Relaxed point defects in HfC4Al4 (R-3m)

Each is one defect in a periodic cell, named by the atoms that it adds and removes. Nearby atoms may have rearranged, and its site needn't be the most stable one. Unless it was free, the lattice is the bulk crystal's, which may come from another functional.

One Al vacancy (Al35C36Hf9), relaxed in r2SCAN:
80
Lattice="4.993 8.6481 0 -14.9789 -8.6481 0 -31.6222 -16.3353 10.9767" pbc="T T T"
Hf -3.332 0.01 0.039
Hf -1.653 2.881 0.034
Hf 1.66 2.909 0.003
Hf 0.015 5.745 0.055
C -8.326 -0.955 1.292
C -5.006 -0.943 1.336
C -1.672 4.829 1.332
C -14.997 -6.704 1.361
C -13.344 -3.82 1.373
C -9.989 -3.836 1.368
C -11.669 -0.951 1.372
C -6.655 1.939 1.351
C -3.326 1.935 1.365
Al -8.338 0.965 2.233
Al -16.621 -7.694 2.276
Al -14.977 -4.818 2.31
Al -11.66 -4.815 2.3
Al -13.322 -1.906 2.294
Al -10.011 -1.901 2.265
Al -6.669 -1.89 2.261
Al -5.013 0.968 2.281
Al -3.331 3.851 2.283
C -21.628 -10.561 4.211
C -19.953 -7.682 4.222
C -16.628 -7.695 4.238
C -18.296 -4.802 4.226
C -14.961 -4.822 4.242
C -11.668 -4.827 4.244
C -13.317 -1.931 4.226
C -9.99 -1.935 4.226
C -8.308 0.933 4.16
Al -9.945 0.004 4.459
Al -23.28 -11.527 4.557
Al -18.297 -8.664 4.555
Al -21.646 -8.627 4.594
Al -19.97 -5.756 4.568
Al -16.63 -5.762 4.572
Al -13.317 -5.846 4.62
Al -14.98 -2.896 4.566
Al -11.665 -2.906 4.573
Al -31.588 -16.354 6.339
Al -24.969 -10.558 6.337
Al -19.92 -7.67 6.338
Al -29.944 -13.467 6.385
Al -26.638 -13.484 6.399
Al -28.298 -10.58 6.376
Al -21.609 -10.576 6.374
Al -18.298 -4.809 6.364
C -33.233 -17.312 6.744
C -31.597 -14.442 6.746
C -29.948 -11.549 6.743
C -26.623 -11.518 6.745
C -23.301 -11.499 6.737
C -21.588 -8.652 6.7
Al -23.403 -7.847 6.704
C -19.958 -5.761 6.744
C -28.321 -14.505 6.772
Al -36.387 -17.163 8.614
C -23.582 -8.727 8.638
Al -38.29 -20.318 8.66
Al -33.247 -17.309 8.69
Al -34.923 -14.401 8.685
Al -31.597 -14.423 8.693
Al -28.332 -14.385 8.708
Al -29.974 -11.524 8.68
Al -26.654 -11.491 8.692
C -38.274 -18.305 9.512
C -39.954 -21.13 9.609
C -34.975 -18.248 9.608
C -33.276 -15.375 9.612
C -36.582 -15.341 9.622
C -31.642 -12.475 9.612
C -28.304 -12.481 9.612
C -29.976 -15.244 9.711
C -26.726 -9.672 9.707
Hf -41.611 -22.095 10.948
Hf -38.336 -16.255 10.909
Hf -26.593 -7.704 10.858
Hf -40.054 -19.214 10.961
Hf -28.322 -10.563 10.975
